Relaxed structures from a DFT study of randomly placed Al atoms on Sc sites in Al2Sc (Fd-3m); 5.9 per 100 lattice sites, or 18% of the Sc sites

They can include metastable forms, forms that only their symmetry keeps from distorting, and reference structures, such as a clean host or a free molecule. Many lattices were held, and may come from another functional. Learned potentials proposed many of the starting structures, and made any amorphous part.

A periodic cell (148 Al and 56 Sc atoms), relaxed in PBEsol with the lattice free:
204
Lattice="3.7376 -11.2586 7.5123 -11.2808 -7.5253 -3.7516 7.4982 -7.4893 -15.0114" pbc="T T T"
Al -3.78 -15.035 -18.723
Al -1.905 -13.138 -16.942
Al -2.863 -15.962 -15.943
Al -4.769 -14.078 -15.913
Al 0.905 -12.206 -15.938
Sc -0.109 -15.014 -15.029
Al 3.734 -11.245 -14.958
Al -0.975 -19.726 -14.082
Al 0.934 -17.823 -14.098
Al 2.791 -15.94 -14.077
Al -2.859 -14.072 -14.074
Al -0.95 -12.185 -14.037
Al 0.908 -10.297 -14.027
Al -1.911 -16.923 -13.184
Sc 5.623 -9.349 -13.163
Sc -5.604 -13.179 -13.114
Sc 1.859 -13.089 -13.138
Al -1.008 -21.59 -12.193
Al -2.889 -19.737 -12.21
Al 2.804 -17.813 -12.209
Al 0.94 -15.908 -12.213
Al -0.944 -14.069 -12.201
Al 6.566 -14.078 -12.183
Al -2.841 -12.198 -12.215
Al 4.711 -12.203 -12.168
Al 2.815 -10.305 -12.187
Al 0.901 -8.393 -12.204
Al -0.118 -18.712 -11.328
Sc 3.745 -15.021 -11.278
Sc 7.542 -11.246 -11.251
Sc 3.703 -7.519 -11.251
Sc -3.723 -15.081 -11.201
Sc 0.017 -11.247 -11.163
Al -4.712 -12.182 -10.353
Al -1.019 -23.431 -10.323
Al 0.893 -21.567 -10.313
Al 2.815 -19.723 -10.287
Al -2.86 -17.828 -10.319
Al 4.672 -17.833 -10.31
Al 6.552 -15.958 -10.311
Al -0.971 -15.92 -10.319
Al 0.948 -14.058 -10.339
Al 8.405 -14.07 -10.307
Al 2.829 -12.197 -10.313
Al -2.825 -10.302 -10.344
Al 4.707 -10.319 -10.318
Al -0.96 -8.431 -10.336
Al 6.54 -8.425 -10.317
Sc 1.749 -16.925 -9.463
Sc -1.88 -20.561 -9.441
Sc 5.593 -13.086 -9.362
Sc -5.595 -9.386 -9.394
Al 1.855 -9.323 -9.356
Sc 5.624 -20.703 -9.309
Sc 9.474 -16.9 -9.341
Al -1.902 -13.175 -9.343
Al -6.562 -12.185 -8.465
Al 2.809 -21.546 -8.397
Al 0.923 -19.715 -8.409
Al 8.416 -19.691 -8.434
Al -1.005 -17.808 -8.421
Al 6.549 -17.816 -8.428
Al -2.861 -15.962 -8.412
Al 4.664 -15.945 -8.441
Al -4.685 -14.074 -8.449
Al 2.792 -14.061 -8.443
Al 0.946 -12.184 -8.414
Al -8.458 -10.327 -8.434
Al -0.942 -10.32 -8.438
Al 6.555 -10.325 -8.447
Al -2.837 -8.474 -8.439
Al 4.711 -8.426 -8.425
Al 2.841 -6.538 -8.429
Sc -0.004 -22.548 -7.594
Sc -0.009 -7.456 -7.6
Sc -3.862 -18.749 -7.535
Sc 3.718 -18.74 -7.512
Sc -0.055 -14.978 -7.542
Sc 7.499 -15.013 -7.508
Sc -3.747 -11.32 -7.547
Sc 3.743 -11.164 -7.453
Al -2.85 -21.569 -6.578
Al -0.983 -19.7 -6.576
Al 0.886 -17.82 -6.582
Al 2.752 -15.949 -6.604
Al 4.682 -14.05 -6.592
Al -0.946 -12.19 -6.553
Al 6.563 -12.204 -6.588
Al -6.589 -10.352 -6.566
Al 0.917 -10.331 -6.552
Al -4.706 -8.477 -6.566
Al 2.821 -8.435 -6.572
Al -2.838 -6.595 -6.55
Al 4.725 -6.527 -6.601
Al 6.522 -19.657 -6.527
Al 8.386 -17.796 -6.533
Al -4.712 -15.976 -6.532
Al -2.869 -14.096 -6.532
Sc -5.703 -13.215 -5.717
Sc -1.876 -9.383 -5.692
Sc 1.854 -20.66 -5.584
Sc -1.928 -16.876 -5.636
Sc 1.883 -13.174 -5.605
Al 5.667 -9.41 -5.618
Sc -9.444 -9.343 -5.554
Sc 1.942 -5.707 -5.593
Sc 5.522 -16.81 -5.53
Al -0.969 -21.574 -4.712
Al -2.856 -19.713 -4.695
Al -4.734 -17.862 -4.685
Al 2.755 -17.825 -4.725
Al -6.594 -15.983 -4.659
Al 0.86 -15.934 -4.749
Al 8.417 -15.925 -4.68
Al -0.969 -14.06 -4.697
Al 6.584 -14.033 -4.708
Al -2.838 -12.193 -4.708
Al 4.664 -12.196 -4.685
Al -4.708 -10.347 -4.707
Al 2.773 -10.343 -4.683
Al -6.588 -8.486 -4.692
Al 0.894 -8.447 -4.719
Al -0.949 -6.566 -4.695
Al -2.829 -4.702 -4.693
Sc -7.539 -11.327 -3.756
Al 3.856 -7.543 -3.839
Sc -3.788 -22.507 -3.749
Sc 0.013 -18.682 -3.717
Sc -3.839 -15.027 -3.736
Al 3.671 -15.003 -3.724
Sc 0.01 -11.241 -3.72
Sc -3.766 -7.512 -3.736
Sc -0.011 -3.74 -3.701
Al -4.722 -19.724 -2.803
Al -2.848 -17.841 -2.813
Al 4.648 -17.784 -2.81
Al -0.998 -15.937 -2.837
Al 6.571 -15.938 -2.787
Al -6.581 -14.085 -2.831
Al 0.891 -14.062 -2.817
Al -4.705 -12.209 -2.836
Al 2.772 -12.177 -2.789
Al 4.668 -10.359 -2.777
Al -2.83 -10.325 -2.828
Al -8.436 -8.501 -2.805
Al -0.956 -8.44 -2.822
Al -6.573 -6.619 -2.834
Al 0.884 -6.529 -2.8
Al -4.738 -4.731 -2.844
Al 2.784 -4.661 -2.796
Sc 1.932 -9.305 -1.959
Al 1.849 -16.858 -1.907
Sc 5.541 -13.183 -1.91
Sc -1.885 -13.143 -1.894
Sc -5.657 -9.394 -1.883
Sc -5.698 -16.839 -1.82
Sc -1.957 -5.581 -1.811
Al -6.557 -12.198 -0.95
Al -8.447 -10.37 -0.951
Al -0.996 -17.859 -0.923
Al -2.842 -15.957 -0.93
Al 4.725 -15.94 -0.873
Al -4.681 -14.057 -0.947
Al 2.796 -14.064 -0.903
Al 0.907 -12.208 -0.93
Al -0.958 -10.324 -0.941
Al -2.831 -8.448 -0.938
Al -4.741 -6.605 -0.947
Al 2.788 -6.553 -0.915
Al 0.912 -4.676 -0.923
Al -0.959 -2.812 -0.928
Sc 0.029 -15.083 -0.062
Sc -3.815 -18.77 0.021
Sc -3.79 -11.3 0.007
Sc 3.72 -11.234 0.02
Sc 0.006 -7.499 0.003
Al -7.524 -14.997 0.075
Al -6.572 -17.836 0.94
Al -2.841 -14.086 0.946
Al -0.968 -12.214 0.945
Al 0.911 -10.333 0.938
Al 2.789 -8.461 0.926
Al -4.698 -15.96 0.962
Al 2.816 -15.943 0.97
Al 4.679 -14.064 0.967
Al -2.814 -6.59 0.96
Al -0.922 -4.712 0.972
Al 0.944 -2.837 0.972
Sc -1.897 -16.921 1.861
Sc 1.845 -13.168 1.851
Sc -5.749 -13.11 1.918
Sc -1.894 -9.411 1.869
Sc 1.931 -5.69 1.949
Al -4.692 -17.85 2.8
Al -6.596 -15.951 2.812
Al -0.977 -14.096 2.828
Al -2.846 -12.222 2.827
Al 4.684 -12.186 2.839
Al 2.78 -10.344 2.816
Al 0.898 -8.483 2.804
Sc -3.847 -15.065 3.8
Sc 0.014 -11.279 3.797
Al 0.908 -14.07 4.688
Al 2.787 -12.201 4.691

A periodic cell (148 Al and 56 Sc atoms), relaxed in PBEsol with the lattice free:
204
Lattice="7.5131 -11.2738 3.7845 -15.023 -3.7683 3.7471 -0.0154 -7.4768 -14.9899" pbc="T T T"
Sc -0.054 -7.574 -14.908
Al -1.78 -9.384 -12.998
Al 0.964 -8.385 -12.163
Al -2.842 -12.209 -12.13
Al -4.721 -10.312 -12.143
Al -0.951 -6.529 -12.145
Sc -3.706 -7.569 -11.255
Sc 3.699 -14.952 -11.2
Sc -7.538 -11.232 -11.236
Al 0.028 -11.228 -11.19
Sc -3.78 -15.016 -11.143
Al 4.649 -17.797 -10.274
Al -0.963 -15.936 -10.289
Al -6.609 -14.037 -10.324
Al 0.941 -14.04 -10.276
Al -4.729 -12.202 -10.302
Al 2.831 -12.182 -10.291
Al -12.226 -12.146 -10.302
Al -10.345 -10.276 -10.339
Al -2.819 -10.306 -10.26
Al -8.468 -8.412 -10.309
Al -0.933 -8.385 -10.248
Sc -9.407 -13.173 -9.433
Sc 1.844 -9.353 -9.408
Sc 1.825 -16.851 -9.264
Al -5.649 -16.84 -9.318
Sc -1.878 -13.058 -9.315
Sc -5.597 -9.435 -9.291
Sc -1.86 -5.608 -9.328
Al -6.642 -12.193 -8.463
Al -10.356 -8.412 -8.458
Al -6.616 -19.746 -8.384
Al 0.935 -19.685 -8.383
Al -8.49 -17.858 -8.382
Al -0.968 -17.83 -8.408
Al -10.314 -15.958 -8.392
Al 4.665 -15.962 -8.383
Al -2.816 -15.92 -8.394
Al 2.815 -14.062 -8.41
Al -12.192 -14.031 -8.432
Al -4.702 -14.033 -8.397
Al 0.939 -12.168 -8.429
Al -8.479 -10.291 -8.439
Al -0.932 -10.276 -8.408
Al -2.806 -8.406 -8.412
Al -4.696 -6.58 -8.416
Sc -3.815 -18.691 -7.524
Sc -7.432 -14.998 -7.486
Sc -11.278 -11.274 -7.539
Sc 3.702 -11.283 -7.506
Sc -7.544 -7.454 -7.509
Al -0.09 -14.992 -7.433
Al -3.743 -11.263 -7.423
Sc 0.03 -7.479 -7.434
Al -10.322 -14.071 -6.57
Al -8.477 -12.178 -6.582
Al -6.621 -10.28 -6.563
Al 0.929 -10.323 -6.552
Al 2.827 -8.468 -6.564
Al -12.22 -8.431 -6.561
Al -0.963 -4.675 -6.559
Al -8.484 -19.731 -6.515
Al -6.608 -17.852 -6.521
Al 0.944 -17.859 -6.487
Al 2.84 -15.992 -6.494
Al -4.709 -15.929 -6.523
Al 4.667 -14.082 -6.518
Al -2.816 -14.046 -6.518
Al -0.938 -12.178 -6.518
Al -14.088 -10.299 -6.543
Al -4.746 -8.397 -6.523
Al -2.838 -6.566 -6.524
Sc -5.67 -20.628 -5.619
Sc -9.36 -16.884 -5.607
Sc -1.943 -16.795 -5.585
Sc 1.836 -13.194 -5.623
Al -5.583 -13.097 -5.613
Sc -9.408 -9.407 -5.594
Sc -1.956 -9.411 -5.594
Sc -5.706 -5.58 -5.508
Al -4.736 -17.854 -4.682
Al -6.629 -15.988 -4.667
Al -8.471 -14.095 -4.674
Al -0.933 -14.087 -4.652
Al 6.545 -14.066 -4.654
Al -10.316 -12.202 -4.692
Al -2.809 -12.18 -4.657
Al 4.671 -12.196 -4.665
Al -12.191 -10.331 -4.704
Al -4.722 -10.3 -4.672
Al 2.799 -10.327 -4.675
Al 0.897 -8.488 -4.661
Al -14.105 -8.419 -4.698
Al -6.626 -8.409 -4.714
Al -8.506 -6.585 -4.701
Al -0.984 -6.609 -4.656
Al -2.825 -4.703 -4.66
Al 0.941 -15.992 -4.601
Al -3.761 -14.989 -3.759
Sc -7.414 -11.292 -3.783
Sc 0.07 -3.822 -3.782
Sc -7.53 -18.762 -3.704
Sc 3.7 -15.028 -3.697
Sc -0.054 -11.361 -3.673
Sc -11.324 -7.53 -3.716
Sc -3.832 -7.535 -3.689
Al -2.835 -17.854 -2.778
Al -8.488 -15.959 -2.793
Al -0.949 -15.983 -2.774
Al -6.619 -14.08 -2.777
Al 0.945 -14.101 -2.769
Al -4.718 -12.208 -2.811
Al 2.808 -12.203 -2.788
Al -10.315 -10.339 -2.817
Al -2.84 -10.315 -2.808
Al 4.676 -10.312 -2.795
Al -0.966 -8.48 -2.792
Al -8.482 -8.441 -2.822
Al -6.576 -6.57 -2.79
Al 0.91 -6.618 -2.782
Al -4.655 -4.701 -2.763
Al -2.806 -2.816 -2.802
Sc -5.61 -16.839 -1.897
Al -1.91 -13.182 -1.927
Sc 5.658 -13.16 -1.851
Sc -9.394 -13.109 -1.887
Al -13.158 -9.416 -1.859
Al -5.625 -9.427 -1.912
Sc 1.848 -9.386 -1.876
Sc -1.874 -5.656 -1.865
Sc -9.349 -5.591 -1.93
Al 0.919 -4.725 -0.953
Al -0.912 -2.841 -0.958
Al -2.852 -15.995 -0.911
Al -4.733 -14.091 -0.905
Al 2.845 -14.069 -0.904
Al -6.602 -12.235 -0.906
Al 0.969 -12.178 -0.902
Al -8.481 -10.339 -0.916
Al -0.929 -10.314 -0.897
Al -10.297 -8.433 -0.927
Al -2.788 -8.446 -0.885
Al 2.8 -6.597 -0.938
Al -12.178 -6.541 -0.93
Al -4.653 -6.549 -0.885
Al -6.529 -4.704 -0.9
Sc -3.724 -11.334 -0.086
Sc -7.454 -7.546 -0.061
Sc -7.545 -15.029 0.021
Sc 3.744 -11.278 0.018
Sc -11.33 -11.231 -0.026
Al 0.012 -15.066 0.072
Sc 0.037 -7.473 0.067
Sc -3.671 -3.687 0.088
Al -12.195 -8.459 0.936
Al -10.286 -6.541 0.896
Al -8.425 -4.682 0.91
Al -0.92 -4.72 0.938
Al -6.557 -2.806 0.933
Al 0.966 -2.816 0.937
Al -6.595 -17.818 0.953
Al -4.7 -15.964 0.96
Al -2.82 -14.097 0.955
Al -8.479 -12.2 0.965
Al -0.93 -12.185 0.976
Al 6.577 -12.209 0.979
Al -6.593 -10.343 0.969
Al 0.937 -10.317 0.969
Al -4.681 -8.458 0.962
Al 2.826 -8.443 0.967
Al -2.803 -6.581 0.987
Sc 1.855 -13.18 1.865
Sc -5.651 -13.115 1.885
Sc -9.428 -9.353 1.897
Sc -1.915 -9.414 1.88
Sc 5.639 -9.408 1.931
Sc -13.103 -5.699 1.893
Sc -5.611 -5.652 1.88
Sc 1.89 -5.51 1.879
Al -6.57 -15.977 2.85
Al -8.456 -14.089 2.845
Al -0.93 -14.073 2.842
Al -10.334 -12.205 2.837
Al -2.822 -12.216 2.802
Al 4.677 -12.192 2.821
Al -4.692 -10.351 2.796
Al 2.808 -10.315 2.844
Al -6.589 -8.446 2.781
Al -8.422 -6.553 2.769
Al -0.939 -6.58 2.84
Al -10.301 -4.659 2.77
Al 0.942 -8.433 2.855
Al -11.242 -7.488 3.694
Sc -3.727 -15.036 3.779
Sc 0.012 -11.267 3.77
Sc -7.476 -11.212 3.841
Al -6.575 -14.098 4.717
Al -4.695 -12.235 4.682
Al 2.789 -12.186 4.711
Al -10.311 -10.361 4.724
Al -2.794 -10.349 4.671
Al -8.449 -8.46 4.694
Sc -1.891 -13.109 5.64
Al -4.691 -14.096 6.575

A periodic cell (148 Al and 56 Sc atoms), relaxed in PBEsol with the lattice free:
204
Lattice="0.0264 15.031 0.0013 3.7596 -3.7525 -14.9972 -15.0308 -3.7845 -3.7395" pbc="T T T"
Sc -11.217 -0.038 -18.684
Al -10.324 -2.845 -17.809
Al -8.436 -0.976 -17.811
Al -10.289 4.634 -17.785
Al -8.432 6.532 -17.803
Sc -9.526 -5.673 -16.865
Sc -5.616 5.604 -16.881
Sc -5.601 -1.906 -16.776
Sc -9.302 1.798 -16.803
Al -0.913 -2.834 -15.963
Al -6.596 -4.731 -15.916
Al -8.44 -2.839 -15.936
Al -10.314 -0.964 -15.931
Al -2.78 -0.938 -15.936
Al -4.649 0.933 -15.942
Al -6.532 2.806 -15.934
Al -8.419 4.65 -15.933
Al -0.921 4.674 -15.92
Al -10.283 6.517 -15.904
Al -2.802 6.544 -15.909
Al -4.706 8.404 -15.92
Al -11.303 -3.804 -14.998
Al 3.737 -3.756 -14.991
Sc 0.037 -0.067 -15
Al -7.479 -0.037 -14.985
Sc -11.21 3.7 -15.011
Sc -3.765 3.739 -15.001
Sc -7.503 7.529 -15.003
Sc 0 7.511 -14.98
Al -3.726 -3.774 -14.94
Al -8.438 -4.707 -14.055
Al 0.919 -2.841 -14.083
Al 2.791 -0.96 -14.097
Al -2.8 0.925 -14.068
Al -0.923 2.8 -14.054
Al -6.573 4.684 -14.054
Al 0.96 4.675 -14.052
Al -12.172 6.518 -14.082
Al -4.693 6.541 -14.063
Al 2.838 6.557 -14.066
Al -10.295 8.431 -14.071
Al -0.886 10.297 -14.058
Al -6.565 -2.829 -14.036
Al -12.215 -0.937 -14.03
Al -4.685 -0.94 -14.033
Al -10.329 0.934 -14.026
Al -8.45 2.822 -14.023
Al -2.764 8.422 -14.041
Sc -9.41 -1.892 -13.195
Sc 1.952 9.406 -13.16
Sc -1.889 -1.927 -13.116
Sc 1.907 1.812 -13.056
Sc -5.652 1.85 -13.115
Sc -9.395 5.636 -13.092
Sc -5.474 9.335 -13.055
Sc -1.925 5.646 -13.012
Al -10.298 -4.673 -12.169
Al 2.81 -2.86 -12.23
Al -4.697 -2.821 -12.154
Al 0.914 -0.974 -12.233
Al -6.566 -0.939 -12.162
Al -0.91 0.908 -12.218
Al -10.333 2.825 -12.161
Al -2.825 2.816 -12.217
Al -4.706 4.65 -12.204
Al -12.216 4.688 -12.175
Al 2.848 4.679 -12.184
Al 0.966 6.544 -12.18
Al -6.591 6.57 -12.204
Al -0.856 8.429 -12.215
Al -8.426 8.468 -12.193
Al -2.753 10.315 -12.164
Al -12.192 -2.789 -12.145
Al -8.458 0.967 -12.131
Sc -7.493 -3.724 -11.291
Sc -11.215 0.004 -11.251
Sc -3.734 0.013 -11.273
Sc -11.3 7.6 -11.335
Sc -0.006 3.695 -11.226
Sc -7.488 3.818 -11.235
Sc 0.053 11.229 -11.249
Al -3.777 7.432 -11.15
Al -12.187 -4.674 -10.288
Al -10.309 -2.8 -10.299
Al -2.803 -2.811 -10.31
Al -0.922 -0.972 -10.336
Al -8.432 -0.924 -10.29
Al 0.955 0.92 -10.315
Al -6.561 0.951 -10.284
Al -12.207 2.829 -10.287
Al -4.702 2.819 -10.32
Al -10.343 4.718 -10.301
Al -2.801 4.651 -10.292
Al -0.908 6.548 -10.289
Al -8.477 6.609 -10.332
Al 0.996 8.423 -10.333
Al -6.575 8.483 -10.313
Al -4.679 10.346 -10.298
Sc -13.181 -1.894 -9.395
Al 1.812 -1.922 -9.437
Al -1.873 1.88 -9.379
Sc -13.187 5.668 -9.393
Sc -9.384 9.397 -9.377
Sc -5.572 -1.842 -9.299
Sc -9.348 1.919 -9.322
Al -5.674 5.607 -9.331
Sc 1.841 5.643 -9.332
Al -1.799 9.407 -9.347
Al -8.431 -2.802 -8.424
Al -10.305 -0.922 -8.423
Al -2.796 -0.944 -8.438
Al -4.684 0.936 -8.414
Al -12.192 0.953 -8.428
Al -6.581 2.828 -8.431
Al 0.967 2.833 -8.415
Al -8.468 4.699 -8.424
Al -0.925 4.704 -8.416
Al -10.327 6.591 -8.441
Al -2.823 6.556 -8.421
Al -12.199 8.469 -8.436
Al -4.697 8.452 -8.409
Al -6.543 10.335 -8.438
Al 0.954 10.329 -8.436
Al -0.892 12.206 -8.447
Sc 0.017 -0.038 -7.582
Sc -7.474 7.491 -7.565
Sc -11.268 -3.733 -7.456
Sc -11.264 3.786 -7.483
Sc -3.77 3.751 -7.519
Sc -0.072 7.532 -7.508
Sc -3.652 11.242 -7.503
Sc -7.476 0.047 -7.411
Al -14.068 -2.792 -6.588
Al -12.193 -0.928 -6.557
Al -2.803 0.928 -6.58
Al -0.929 2.821 -6.561
Al -6.578 4.677 -6.552
Al 0.966 4.707 -6.551
Al -4.692 6.566 -6.567
Al -10.316 8.459 -6.56
Al -2.816 8.451 -6.554
Al -8.421 10.329 -6.557
Al 0.969 12.222 -6.572
Al -6.558 -2.828 -6.546
Al -4.67 -0.954 -6.545
Al -10.325 0.942 -6.54
Al -8.46 2.826 -6.544
Al -14.065 4.704 -6.543
Al -12.194 6.588 -6.545
Al -0.905 10.351 -6.544
Al -1.896 -1.882 -5.665
Al -1.881 5.638 -5.674
Sc -9.375 -1.866 -5.62
Sc -13.142 1.887 -5.647
Al -5.609 1.852 -5.58
Sc -9.33 5.623 -5.649
Sc -13.207 9.435 -5.586
Sc -5.568 9.365 -5.645
Al -12.205 -2.813 -4.697
Al -6.603 -0.992 -4.651
Al -14.072 -0.927 -4.7
Al 0.968 -0.889 -4.688
Al -0.926 0.969 -4.703
Al -10.316 2.803 -4.662
Al -2.811 2.802 -4.697
Al -12.175 4.697 -4.668
Al -4.693 4.662 -4.684
Al -6.546 6.546 -4.7
Al -14.07 6.559 -4.668
Al 0.984 6.627 -4.665
Al -8.428 8.435 -4.694
Al -0.905 8.491 -4.675
Al -10.318 10.322 -4.681
Al -2.819 10.3 -4.674
Al -8.491 0.901 -4.635
Al -4.718 12.169 -4.647
Sc -3.768 -0.044 -3.782
Sc -0.008 3.825 -3.763
Sc -3.694 7.446 -3.757
Sc -11.3 -0.027 -3.676
Sc -7.503 3.669 -3.725
Sc -11.254 7.494 -3.731
Sc -7.522 11.238 -3.709
Sc -0.021 11.364 -3.745
Al -8.501 -0.992 -2.81
Al -0.956 -0.932 -2.829
Al -6.584 0.906 -2.793
Al -4.67 2.8 -2.808
Al -10.285 4.686 -2.821
Al -2.801 4.673 -2.8
Al -8.424 6.553 -2.826
Al -0.896 6.606 -2.775
Al -6.551 8.423 -2.81
Al -4.691 10.294 -2.796
Al -10.349 12.181 -2.793
Al -2.836 12.166 -2.793
Sc -1.847 1.835 -1.93
Sc -5.58 5.609 -1.917
Sc -1.865 9.371 -1.905
Sc -5.668 13.161 -1.869
Al -0.946 12.178 -0.956
Al -2.841 14.046 -0.973
Al -0.923 4.697 -0.933
Al -2.798 6.557 -0.93

A periodic cell (136 Al and 68 Sc atoms), relaxed in PBEsol with the lattice free:
204
Lattice="3.7627 -11.3004 7.5309 -11.301 -7.5362 -3.7628 7.5369 -7.5329 -15.0664" pbc="T T T"
Sc -1.88 -13.184 -16.948
Al -2.823 -16.01 -16.004
Al -4.705 -14.127 -16.004
Al 0.944 -12.243 -16.005
Sc 0.002 -15.069 -15.064
Sc 3.769 -11.302 -15.065
Al -0.943 -19.778 -14.122
Al 0.942 -17.893 -14.123
Al 2.825 -16.01 -14.123
Al -2.823 -14.126 -14.122
Al -0.941 -12.244 -14.122
Al 0.945 -10.359 -14.123
Sc -1.882 -16.951 -13.182
Sc -5.647 -13.184 -13.181
Sc 1.886 -13.183 -13.183
Sc 5.654 -9.416 -13.184
Al -0.941 -21.661 -12.24
Al -2.825 -19.777 -12.238
Al 2.826 -17.893 -12.24
Al 0.943 -16.009 -12.239
Al -0.939 -14.127 -12.239
Al 6.594 -14.126 -12.242
Al -2.823 -12.243 -12.238
Al 4.71 -12.242 -12.24
Al 2.828 -10.359 -12.24
Al 0.944 -8.475 -12.239
Sc 0 -18.836 -11.298
Sc -3.765 -15.07 -11.297
Sc 3.768 -15.069 -11.299
Sc 0.002 -11.302 -11.298
Sc 7.535 -11.301 -11.3
Sc 3.77 -7.534 -11.299
Al -0.944 -23.545 -10.356
Al 0.941 -21.66 -10.357
Al 2.823 -19.778 -10.357
Al -2.825 -17.893 -10.356
Al 4.709 -17.893 -10.358
Al -0.943 -16.011 -10.356
Al 6.591 -16.01 -10.358
Al 0.943 -14.126 -10.357
Al 8.476 -14.124 -10.359
Al -4.709 -12.244 -10.355
Al 2.825 -12.243 -10.357
Al -2.824 -10.36 -10.356
Al 4.71 -10.358 -10.358
Al -0.942 -8.477 -10.356
Al 6.593 -8.475 -10.358
Sc -1.883 -20.718 -9.416
Sc 5.65 -20.717 -9.418
Sc 1.884 -16.951 -9.417
Sc 9.418 -16.949 -9.419
Sc -1.882 -13.184 -9.416
Sc 5.652 -13.183 -9.418
Sc -5.649 -9.418 -9.415
Sc 1.886 -9.416 -9.417
Al 2.825 -21.66 -8.474
Al 0.941 -19.776 -8.473
Al 8.474 -19.775 -8.475
Al -0.941 -17.894 -8.473
Al 6.592 -17.892 -8.475
Al -2.826 -16.01 -8.472
Al 4.708 -16.009 -8.474
Al -4.708 -14.127 -8.472
Al 2.826 -14.126 -8.474
Al -6.592 -12.243 -8.471
Al 0.942 -12.242 -8.473
Al -8.475 -10.361 -8.471
Al -0.94 -10.359 -8.473
Al 6.594 -10.358 -8.475
Al -2.825 -8.476 -8.472
Al 4.71 -8.474 -8.474
Al 2.828 -6.592 -8.474
Sc -0.001 -22.603 -7.532
Sc -3.767 -18.837 -7.531
Sc 3.766 -18.836 -7.533
Sc 0 -15.069 -7.532
Sc 7.534 -15.068 -7.534
Sc -3.767 -11.303 -7.531
Sc 3.768 -11.301 -7.533
Sc 0.001 -7.535 -7.532
Sc 3.769 -3.767 -7.533
Al -2.826 -21.661 -6.59
Al -0.944 -19.778 -6.59
Al 6.589 -19.776 -6.592
Al 0.941 -17.893 -6.591
Al 8.475 -17.892 -6.593
Al -4.711 -16.012 -6.589
Al 2.823 -16.01 -6.591
Al -2.826 -14.127 -6.59
Al 4.709 -14.125 -6.592
Al -0.943 -12.244 -6.59
Al 6.591 -12.242 -6.592
Al -6.593 -10.361 -6.589
Al 0.942 -10.359 -6.591
Al -4.711 -8.478 -6.589
Al 2.824 -8.476 -6.591
Al -2.825 -6.593 -6.59
Al 4.71 -6.591 -6.592
Sc 1.883 -20.717 -5.651
Sc 5.65 -16.95 -5.652
Sc 1.884 -13.183 -5.651
Sc 5.652 -9.415 -5.652
Sc 1.885 -5.649 -5.651
Sc -1.884 -16.951 -5.65
Sc -5.651 -13.185 -5.649
Sc -9.417 -9.419 -5.648
Sc -1.883 -9.417 -5.65
Al -0.943 -21.66 -4.707
Al -2.827 -19.777 -4.706
Al -4.71 -17.894 -4.706
Al 2.824 -17.893 -4.708
Al -6.594 -16.011 -4.705
Al 0.94 -16.009 -4.707
Al 8.475 -16.008 -4.709
Al -0.942 -14.127 -4.707
Al 6.592 -14.125 -4.71
Al -2.826 -12.243 -4.706
Al 4.708 -12.241 -4.708
Al -4.709 -10.361 -4.706
Al 2.826 -10.359 -4.708
Al -6.593 -8.477 -4.705
Al 0.941 -8.475 -4.707
Al -0.941 -6.593 -4.708
Al -2.825 -4.709 -4.706
Sc -0.002 -18.836 -3.766
Sc -3.769 -15.07 -3.765
Sc 3.766 -15.068 -3.767
Sc -7.535 -11.304 -3.764
Sc -0.001 -11.302 -3.766
Sc -3.768 -7.536 -3.765
Sc 3.767 -7.534 -3.767
Sc 0 -3.768 -3.766
Al -4.713 -19.779 -2.823
Al -2.828 -17.894 -2.824
Al 4.707 -17.892 -2.826
Al -0.945 -16.011 -2.824
Al 6.589 -16.009 -2.826
Al -6.595 -14.127 -2.823
Al 0.94 -14.126 -2.825
Al -4.712 -12.245 -2.823
Al 2.822 -12.243 -2.825
Al -2.827 -10.36 -2.824
Al 4.708 -10.358 -2.826
Al -8.478 -8.479 -2.822
Al -0.944 -8.477 -2.824
Al -6.593 -6.593 -2.823
Al 0.941 -6.592 -2.825
Al -4.711 -4.711 -2.823
Al 2.823 -4.709 -2.825
Sc -5.653 -16.952 -1.883
Sc 1.882 -16.951 -1.885
Sc -1.885 -13.184 -1.884
Sc 5.65 -13.183 -1.886
Sc -5.651 -9.418 -1.883
Sc 1.883 -9.416 -1.885
Sc -1.884 -5.65 -1.884
Al -0.945 -17.894 -0.941
Al -2.829 -16.01 -0.94
Al 4.706 -16.008 -0.942
Al -4.711 -14.127 -0.94
Al 2.823 -14.126 -0.943
Al -6.595 -12.243 -0.939
Al 0.939 -12.242 -0.941
Al -8.477 -10.361 -0.939
Al -0.943 -10.36 -0.941
Al -2.827 -8.476 -0.94
Al -4.709 -6.593 -0.94
Al 2.824 -6.592 -0.942
Al 0.94 -4.708 -0.941
Al -0.942 -2.825 -0.941
Sc -3.771 -18.837 0.001
Sc -7.537 -15.071 0.002
Sc -0.003 -15.069 0
Sc -3.769 -11.303 0.001
Sc 3.765 -11.301 -0.001
Sc -0.002 -7.535 0
Sc 0 -0.001 0
Al -6.596 -17.895 0.943
Al -4.714 -16.012 0.943
Al 2.82 -16.011 0.94
Al -2.829 -14.127 0.942
Al 4.705 -14.125 0.94
Al -0.946 -12.244 0.942
Al 0.939 -10.359 0.941
Al 2.821 -8.476 0.941
Al -2.827 -6.593 0.942
Al -0.945 -4.71 0.942
Al 0.941 -2.825 0.941
Sc -1.887 -16.951 1.882
Sc -5.653 -13.185 1.883
Sc 1.881 -13.184 1.881
Sc -1.885 -9.417 1.882
Sc 1.882 -5.649 1.881
Al -4.713 -17.895 2.826
Al -6.596 -16.011 2.827
Al -0.945 -14.127 2.825
Al -2.829 -12.243 2.826
Al 4.705 -12.242 2.824
Al 2.823 -10.359 2.824
Al 0.939 -8.475 2.825
Sc -3.771 -15.07 3.767
Sc -0.003 -11.302 3.766
Al 0.937 -14.126 4.707
Al 2.82 -12.243 4.707
